Relaxed surfaces of HgTe2Zn2I2 (P-4m2)

Miller indices refer to the conventional cell with roughly a = 4.3 Å, c = 12.4 Å. A slab's termination, or an adsorbate's site, needn't be the most stable one. Unless it was free, the lattice is the bulk crystal's, which may come from another functional.

A (001) slab (1 Hg, 2 I, 2 Te and 2 Zn atoms), relaxed in r2SCAN+rVV10:
7
Lattice="4.3394 0 0 0 4.3394 0 0 0 23.8327" pbc="T T F"
I 0 2.17 7.134
Zn 2.17 2.17 8.682
Te 2.17 0 10.15
Hg 0 0 11.916
Te 0 2.17 13.683
Zn 2.17 2.17 15.15
I 2.17 0 16.699
